Relaxed point defects in SiGa2O5 (C2/c)

Each is one defect in a periodic cell, named by the atoms that it adds and removes. Nearby atoms may have rearranged, and its site needn't be the most stable one. Unless it was free, the lattice is the bulk crystal's, which may come from another functional.

One interstitial F atom (FGa24O60Si12, charge -1), loosely relaxed in r2SCAN:
97
Lattice="-9.7667 0 0.0539 -2.4919 7.1485 -6.2401 -2.4919 -7.1485 -6.2401" pbc="T T T"
O -13.377 -0.682 -11.595
Ga -9.056 0.006 -10.961
O -10.462 -1.555 -10.858
O -5.6 0.814 -10.894
Ga -11.84 0.013 -10.802
O -7.537 -0.732 -10.18
O -12.464 1.63 -10.06
O -5.205 -1.466 -9.601
O -10.137 0.87 -9.578
O -5.352 3.231 -9.588
Si -11.068 -2.391 -9.268
Si -6.172 0.003 -9.345
Si -11.04 2.376 -9.323
O -6.954 -3.217 -9.128
O -7.137 1.472 -9.07
O -11.96 -0.876 -9.032
O -4.736 -4.089 -8.529
O -4.838 0.717 -8.472
O -9.684 3.069 -8.453
O -9.688 -1.685 -8.442
Ga -5.36 -2.419 -7.892
Ga -8.097 -2.352 -7.771
O -6.779 -0.832 -7.774
Ga -10.292 -0.004 -7.813
Ga -5.399 2.392 -7.826
Ga -10.254 4.759 -7.835
Ga -3.265 4.768 -7.788
Ga -3.243 -4.824 -7.689
Ga -10.181 -4.722 -7.689
O -11.631 -3.198 -7.671
Ga -3.287 0.028 -7.741
O -11.637 1.564 -7.737
Ga -8.162 2.361 -7.672
O -6.792 3.938 -7.74
O -8.411 -4.13 -7.393
O -3.878 -1.655 -7.11
O -3.843 3.111 -7.113
O -8.753 0.677 -7.028
O -8.748 5.466 -7.015
O -11.49 -5.679 -6.492
O -6.477 1.515 -6.456
O -11.319 3.891 -6.451
O -6.334 -3.259 -6.448
O -11.393 -0.839 -6.436
O -6.437 6.229 -6.437
Si -7.254 -4.758 -6.261
Si -2.592 -2.33 -6.188
Si -7.378 -0.005 -6.197
Si -12.245 2.387 -6.191
Si -7.382 4.76 -6.177
Si -2.537 7.133 -6.227
O -8.241 -6.257 -5.957
O -3.457 -3.866 -5.974
O -8.279 -1.556 -5.962
O -3.446 0.928 -6.007
O -3.402 5.615 -5.98
O -8.306 3.256 -5.918
F -9.86 -4.243 -5.824
O -5.953 -5.484 -5.358
O -6.026 -0.683 -5.353
O -10.885 1.677 -5.343
O -6.019 4.04 -5.327
O -11.198 -2.789 -4.995
Ga -11.438 -4.7 -4.715
Ga -9.413 -2.438 -4.653
Ga -6.597 -2.371 -4.711
O -3.28 -1.463 -4.676
Ga -11.44 -0.011 -4.674
Ga -6.61 2.377 -4.667
O -3.057 3.202 -4.698
Ga -11.452 4.786 -4.702
Ga -4.457 -4.744 -4.552
O -7.875 -3.938 -4.649
Ga -4.494 0.042 -4.596
O -7.955 0.828 -4.623
Ga -4.464 4.756 -4.634
Ga -9.379 2.389 -4.53
O -9.89 -0.719 -3.951
O -5.099 -3.083 -3.893
O -5.048 1.707 -3.914
O -9.942 4.077 -3.886
O -2.763 0.858 -3.408
O -7.6 -1.47 -3.296
O -7.684 3.251 -3.288
Si -3.737 -2.368 -3.099
Si -8.573 -0.001 -3.062
Si -3.623 2.375 -3.116
O -9.454 -3.269 -2.862
O -4.628 -0.855 -2.785
O -9.54 1.465 -2.844
O -2.331 -1.697 -2.3
O -7.237 0.728 -2.171
Ga -2.926 -0.035 -1.626
O -9.195 -0.857 -1.519
O -4.151 1.505 -1.536
Ga -5.695 -0.003 -1.444
O -1.416 0.646 -0.838

One interstitial F atom (FGa24O60Si12, charge +1), loosely relaxed in r2SCAN:
97
Lattice="-9.7667 0 0.0539 -2.4919 7.1485 -6.2401 -2.4919 -7.1485 -6.2401" pbc="T T T"
Si -4.999 -0.017 -12.458
O -13.416 -0.701 -11.561
Ga -9.099 -0.031 -10.953
O -10.577 -1.541 -10.873
O -5.602 0.823 -10.887
Ga -11.874 -0.007 -10.812
O -7.54 -0.734 -10.222
O -12.453 1.666 -10.139
O -5.245 -1.497 -9.57
O -10.142 0.859 -9.593
Si -11.124 -2.376 -9.282
Si -6.199 -0.044 -9.338
Si -11.062 2.36 -9.346
O -7.096 -3.292 -9.168
O -7.096 1.507 -9.051
O -12.009 -0.865 -9.017
O -4.829 -4.092 -8.496
O -9.716 -1.7 -8.49
O -9.712 3.097 -8.546
O -4.864 0.713 -8.435
Ga -5.5 2.413 -7.998
Ga -5.385 -2.41 -7.854
Ga -10.31 -4.79 -7.769
Ga -8.164 -2.426 -7.778
O -6.826 -0.86 -7.777
Ga -10.292 -0.032 -7.823
O -6.908 3.92 -7.797
Ga -10.292 4.745 -7.834
Ga -3.263 4.862 -7.836
Ga -3.306 -4.801 -7.729
O -11.698 -3.218 -7.724
Ga -3.303 -0.004 -7.708
O -11.568 1.533 -7.742
Ga -8.263 2.385 -7.742
O -3.547 3.027 -7.292
O -8.748 -4.08 -7.095
O -3.884 -1.684 -7.058
O -8.727 0.681 -7.065
O -8.794 5.464 -7.044
O -6.485 -3.275 -6.493
O -4.785 3.3 -6.497
O -6.497 6.224 -6.454
O -11.367 -5.668 -6.431
O -11.345 -0.909 -6.425
F -6.468 1.394 -6.442
O -11.19 3.843 -6.393
Si -7.396 -4.789 -6.233
Si -2.513 -2.401 -6.242
Si -7.475 -0.116 -6.186
Si -12.081 2.343 -6.159
Si -7.476 4.746 -6.19
O -8.327 -6.274 -5.97
O -3.432 -3.912 -5.98
O -8.36 -1.551 -5.971
O -3.375 0.897 -5.99
O -8.327 3.189 -5.957
O -3.389 5.587 -6.003
O -6.031 -5.498 -5.383
O -6.051 -0.723 -5.39
O -10.921 -3.112 -5.335
O -10.819 1.593 -5.319
O -6.247 4.098 -5.174
Ga -11.49 -4.78 -4.687
O -7.998 -3.96 -4.676
Ga -6.606 -2.414 -4.714
O -3.119 -1.559 -4.668
Ga -11.481 -0.046 -4.666
O -7.956 0.815 -4.658
O -3.006 3.167 -4.699
Ga -4.54 4.704 -4.722
Ga -11.491 4.761 -4.682
Ga -4.509 -4.788 -4.632
Ga -9.383 -2.416 -4.596
Ga -4.488 -0.019 -4.639
Ga -9.378 2.404 -4.528
Ga -6.641 2.385 -4.532
O -5.069 -3.108 -3.98
O -5.052 1.662 -3.996
O -9.939 -0.742 -3.91
O -9.978 4.061 -3.878
O -2.779 -3.847 -3.384
O -2.783 0.851 -3.367
O -7.649 -1.508 -3.343
O -7.746 3.234 -3.275
Si -3.746 -2.369 -3.117
Si -8.577 -0.02 -3.079
Si -3.669 2.365 -3.144
O -4.655 -0.888 -2.865
O -9.473 -3.26 -2.844
O -9.517 1.461 -2.814
O -2.378 -1.687 -2.245
O -7.224 0.705 -2.241
Ga -2.945 -0.001 -1.586
O -4.303 1.528 -1.557
O -9.171 -0.841 -1.51
Ga -5.702 -0.021 -1.469
O -1.383 0.663 -0.828

One interstitial F atom (FGa24O60Si12, charge +3), loosely relaxed in r2SCAN:
97
Lattice="-9.7667 0 0.0539 -2.4919 7.1485 -6.2401 -2.4919 -7.1485 -6.2401" pbc="T T T"
Si -5.012 0.002 -12.438
O -13.402 -0.707 -11.568
Ga -9.108 -0.022 -10.979
O -10.408 -1.647 -10.924
O -5.601 0.839 -10.886
Ga -11.879 0.03 -10.814
O -7.567 -0.659 -10.165
O -12.472 1.688 -10.162
O -5.283 -1.508 -9.597
O -10.184 0.861 -9.594
Si -11.057 -2.391 -9.342
Si -6.199 0.019 -9.321
Si -11.102 2.373 -9.336
O -7.132 -3.338 -9.137
O -11.986 -0.899 -9.099
O -7.07 1.548 -9.045
O -4.824 -4.039 -8.493
O -9.702 -1.709 -8.501
O -4.846 0.703 -8.453
O -9.735 3.081 -8.518
Ga -5.448 2.415 -8.036
Ga -10.283 -0.042 -7.854
Ga -10.315 4.74 -7.859
Ga -3.322 -4.8 -7.761
O -11.685 -3.216 -7.781
Ga -5.396 -2.39 -7.795
O -6.81 -0.88 -7.78
Ga -3.266 0.009 -7.754
O -11.7 1.58 -7.768
Ga -8.25 2.365 -7.751
O -6.798 3.924 -7.793
Ga -3.28 4.858 -7.774
Ga -10.364 -4.72 -7.697
Ga -8.184 -2.449 -7.742
O -3.874 3.116 -7.152
O -8.75 -4.109 -7.077
O -3.874 -1.652 -7.083
O -8.753 0.672 -7.087
O -8.809 5.483 -7.101
O -6.497 -3.273 -6.471
O -11.359 -0.875 -6.476
F -6.522 1.302 -6.515
O -11.339 3.883 -6.468
O -6.497 6.223 -6.495
O -11.351 -5.676 -6.422
Si -7.503 4.76 -6.297
Si -7.392 -4.784 -6.212
Si -12.271 -2.386 -6.224
Si -7.471 -0.132 -6.245
Si -12.185 2.37 -6.178
O -8.31 -6.298 -5.963
O -3.424 -3.893 -6.019
O -8.374 -1.554 -5.98
O -3.402 0.91 -5.999
O -8.253 3.228 -6.012
O -3.418 5.638 -5.98
O -5.218 3.052 -5.847
O -6.037 -5.485 -5.366
O -10.909 -3.099 -5.397
O -6.084 -0.723 -5.352
O -10.84 1.653 -5.386
O -5.839 4.15 -5.448
Ga -4.499 -4.757 -4.654
Ga -11.493 -4.75 -4.711
O -8.017 -3.948 -4.651
Ga -6.623 -2.42 -4.689
O -3.098 -1.552 -4.698
Ga -4.454 -0.106 -4.717
Ga -11.475 0.009 -4.715
O -8.046 0.759 -4.68
O -2.998 3.204 -4.679
Ga -11.41 4.752 -4.7
Ga -9.404 -2.411 -4.593
Ga -9.335 2.392 -4.637
Ga -4.296 4.873 -4.439
O -5.064 -3.091 -3.969
O -4.954 1.59 -4.005
O -9.894 4.039 -3.953
O -10.002 -0.748 -3.91
Ga -6.697 1.813 -3.915
O -2.774 -3.835 -3.431
O -2.7 0.889 -3.355
O -7.708 -1.502 -3.339
O -7.624 3.244 -3.309
Si -3.708 -2.356 -3.141
Si -8.688 -0.054 -3.059
Si -3.617 2.359 -3.121
O -4.622 -0.873 -2.886
O -9.541 -3.262 -2.815
O -9.489 1.492 -2.834
O -2.355 -1.683 -2.263
O -7.169 0.772 -2.324
Ga -2.909 -0.004 -1.621
O -4.286 1.531 -1.556
O -9.17 -0.806 -1.504
Ga -5.649 -0.009 -1.473
O -1.379 0.688 -0.826

One interstitial F atom (FGa24O60Si12, atomic moments summing to 0.9 μB), relaxed in r2SCAN:
97
Lattice="-9.7667 0 0.0539 -2.4919 7.1485 -6.2401 -2.4919 -7.1485 -6.2401" pbc="T T T"
O -13.394 -0.708 -11.605
O -10.501 -1.576 -10.876
Ga -9.109 -0.025 -10.942
O -5.598 0.814 -10.946
Ga -11.878 0.001 -10.812
O -7.554 -0.733 -10.231
O -12.458 1.681 -10.168
O -5.271 -1.531 -9.646
O -10.172 0.854 -9.586
O -5.308 3.263 -9.6
Si -6.186 -0.025 -9.383
Si -11.087 -2.397 -9.319
Si -11.077 2.364 -9.336
O -7.099 -3.277 -9.115
O -12.002 -0.891 -9.057
O -7.119 1.463 -9.12
O -4.816 -4.105 -8.532
O -9.718 -1.689 -8.471
O -4.819 0.678 -8.541
O -9.725 3.049 -8.48
Ga -5.4 -2.423 -7.891
Ga -5.412 2.35 -7.883
Ga -10.303 4.738 -7.859
Ga -10.274 -4.767 -7.834
Ga -3.274 -4.794 -7.76
O -11.676 -3.235 -7.755
Ga -8.165 -2.4 -7.759
O -6.772 -0.845 -7.827
Ga -10.305 -0.022 -7.818
O -11.674 1.527 -7.76
O -6.931 3.869 -7.796
Ga -3.321 4.733 -7.768
Ga -3.31 -0.031 -7.732
Ga -8.196 2.337 -7.717
O -8.745 -4.061 -7.076
O -3.88 -1.717 -7.101
O -8.751 0.662 -7.052
O -3.872 3.048 -7.118
O -8.808 5.444 -7.034
O -11.357 -5.651 -6.473
O -6.437 -3.315 -6.5
O -6.459 1.498 -6.523
O -11.361 3.867 -6.467
O -6.569 6.281 -6.46
O -11.381 -0.904 -6.429
Si -7.339 -0.014 -6.253
Si -2.509 2.364 -6.259
Si -7.394 -4.786 -6.229
Si -2.533 -2.402 -6.223
Si -7.443 4.74 -6.209
O -8.348 -6.258 -5.962
O -3.423 -3.919 -5.987
O -8.212 -1.557 -6.004
O -3.422 0.861 -5.991
O -3.404 5.632 -6.035
O -8.324 3.23 -5.938
O -6.038 -5.514 -5.39
O -5.977 -0.718 -5.427
O -6.029 4.068 -5.408
O -10.914 -3.086 -5.331
O -10.916 1.68 -5.341
Ga -6.597 -2.384 -4.788
Ga -11.505 -4.77 -4.701
O -7.983 -3.959 -4.666
O -3.18 -1.598 -4.66
Ga -11.472 -0.007 -4.695
O -7.851 0.863 -4.666
Ga -6.583 2.393 -4.745
O -3.107 3.198 -4.698
Ga -11.468 4.755 -4.728
Ga -4.512 -4.805 -4.629
Ga -9.339 -2.405 -4.623
Ga -4.485 -0.012 -4.598
Ga -9.372 2.374 -4.58
Ga -4.471 4.749 -4.645
O -9.643 -0.534 -4.315
O -5.125 -3.146 -3.976
O -5.057 1.679 -3.979
O -9.961 4.047 -3.92
O -7.608 -1.516 -3.361
O -2.81 0.829 -3.371
O -7.661 3.265 -3.342
Si -3.832 -2.434 -3.093
F -11.022 -1.256 -3.12
Si -8.463 0.015 -3.125
Si -3.704 2.361 -3.125
O -4.699 -0.91 -2.865
O -9.47 1.47 -2.857
O -9.478 -3.263 -2.847
O -7.168 0.719 -2.244
O -2.645 -1.863 -1.919
O -9.126 -0.823 -1.569
Ga -2.951 -0.005 -1.586
O -4.304 1.532 -1.557
Ga -5.694 -0.04 -1.435
O -1.371 0.668 -0.893
Si -9.758 -0.018 0.005

One interstitial F atom (FGa24O60Si12, charge +2, atomic moments summing to 0.9 μB), loosely relaxed in r2SCAN:
97
Lattice="-9.7667 0 0.0539 -2.4919 7.1485 -6.2401 -2.4919 -7.1485 -6.2401" pbc="T T T"
O -13.396 -0.712 -11.587
Ga -9.097 -0.001 -10.974
O -10.514 -1.572 -10.931
O -5.581 0.828 -10.903
Ga -11.872 0.018 -10.826
O -7.553 -0.67 -10.186
O -12.462 1.681 -10.172
O -5.281 -1.524 -9.61
O -10.181 0.859 -9.604
Si -11.09 -2.377 -9.334
Si -6.182 0.012 -9.347
Si -11.096 2.368 -9.343
O -7.135 -3.342 -9.147
O -12.015 -0.899 -9.088
O -7.056 1.536 -9.06
O -4.813 -4.035 -8.498
O -9.714 -1.684 -8.52
O -4.829 0.676 -8.472
O -9.723 3.082 -8.525
Ga -5.364 2.4 -7.979
Ga -10.336 4.743 -7.882
Ga -3.311 -4.8 -7.759
O -11.69 -3.212 -7.774
Ga -8.194 -2.437 -7.766
Ga -5.394 -2.388 -7.808
O -6.804 -0.886 -7.795
Ga -10.283 -0.015 -7.845
O -11.669 1.544 -7.775
Ga -8.218 2.388 -7.767
O -6.773 3.901 -7.761
Ga -10.34 -4.732 -7.745
Ga -3.262 -0.013 -7.747
Ga -3.293 4.745 -7.733
O -8.741 -4.097 -7.097
O -3.878 -1.665 -7.056
O -8.729 0.691 -7.108
O -3.863 3.053 -7.118
O -8.819 5.492 -7.138
F -6.461 1.288 -6.572
O -11.339 -5.672 -6.451
O -6.48 -3.271 -6.471
O -11.353 -0.885 -6.469
O -11.357 3.884 -6.475
O -6.526 6.258 -6.499
Si -7.465 -0.129 -6.259
Si -7.541 4.792 -6.275
Si -7.382 -4.78 -6.224
Si -12.26 -2.395 -6.211
Si -12.253 2.368 -6.201
Si -2.5 7.14 -6.235
O -8.318 -6.275 -5.984
O -3.408 -3.904 -6.003
O -8.378 -1.548 -6.005
O -3.404 0.864 -5.983
O -8.289 3.252 -6.016
O -3.411 5.638 -5.996
O -6.028 -5.471 -5.354
O -10.893 -3.107 -5.393
O -6.076 -0.727 -5.369
O -10.872 1.667 -5.398
O -5.62 3.059 -5.384
O -6.011 4.349 -5.353
Ga -11.483 -4.761 -4.722
O -8.005 -3.944 -4.665
Ga -6.611 -2.429 -4.697
O -3.08 -1.572 -4.684
Ga -4.45 -0.145 -4.7
Ga -11.472 0.016 -4.715
O -8.008 0.793 -4.716
O -3.037 3.187 -4.676
Ga -11.427 4.753 -4.714
Ga -4.479 -4.769 -4.635
Ga -9.393 -2.4 -4.593
Ga -9.359 2.392 -4.649
Ga -4.309 4.837 -4.494
Ga -6.649 1.941 -4.074
O -5.053 -3.097 -3.953
O -9.972 -0.725 -3.938
O -4.93 1.483 -3.88
O -9.921 4.035 -3.949
O -2.759 -3.863 -3.411
O -7.688 -1.493 -3.363
O -2.648 0.888 -3.324
O -7.642 3.276 -3.31
Si -3.681 -2.388 -3.115
Si -8.653 -0.035 -3.079
Si -3.61 2.34 -3.109
O -4.588 -0.901 -2.867
O -9.477 1.504 -2.852
O -9.507 -3.26 -2.83
O -7.158 0.793 -2.376
O -2.331 -1.708 -2.245
Ga -2.887 -0.026 -1.619
O -9.159 -0.803 -1.527
Ga -5.652 0.014 -1.503
O -4.254 1.537 -1.528
O -1.369 0.689 -0.829
